Relaxed crystal structures

NiAsP (P2/m), relaxed in r2SCAN:
{"group": "P2/m", "cell": {"a": 4.537, "b": 3.529, "c": 5.616, "beta": 92.1}, "sites": [["Ni", "1a", 0, 0, 0], ["Ni", "1h", 0.5, 0.5, 0.5], ["P", "2m", 0.1959, 0, 0.3811], ["As", "2n", 0.2883, 0.5, 0.8665]]}

Ni4As3P5 (R3), relaxed in r2SCAN:
{"group": "R3", "cell": {"a": 7.837, "c": 9.685}, "sites": [["Ni", "3a", 0, 0, 0.991], ["Ni", "9b", 0.1769, 0.842, 0.3349], ["P", "3a", 0, 0, 0.3869], ["P", "3a", 0, 0, 0.6153], ["P", "9b", 0.9119, 0.3267, 0.2058], ["As", "9b", 0.7532, 0.0077, 0.1271]]}

NiAsP (P21), relaxed in r2SCAN:
{"group": "P2_1", "cell": {"a": 8.636, "b": 5.604, "c": 5.644, "beta": 103.95}, "sites": [["Ni", "2a", 0.9945, 0.99, 0.7378], ["Ni", "2a", 0.3299, 0.0118, 0.3573], ["Ni", "2a", 0.33, 0.5073, 0.8795], ["P", "2a", 0.0803, 0.618, 0.6595], ["P", "2a", 0.2565, 0.3815, 0.2254], ["P", "2a", 0.4102, 0.8758, 0.0286], ["As", "2a", 0.9269, 0.3802, 0.8444], ["As", "2a", 0.4037, 0.634, 0.5236], ["As", "2a", 0.2586, 0.1196, 0.7266]]}

Ni4As3P5 (R3), relaxed in PBEsol:
{"group": "R3", "cell": {"a": 7.762, "c": 9.64}, "sites": [["Ni", "3a", 0, 0, 0.991], ["Ni", "9b", 0.1776, 0.8429, 0.3357], ["P", "3a", 0, 0, 0.3862], ["P", "3a", 0, 0, 0.6174], ["P", "9b", 0.9132, 0.3294, 0.2067], ["As", "9b", 0.752, 0.0051, 0.1275]]}
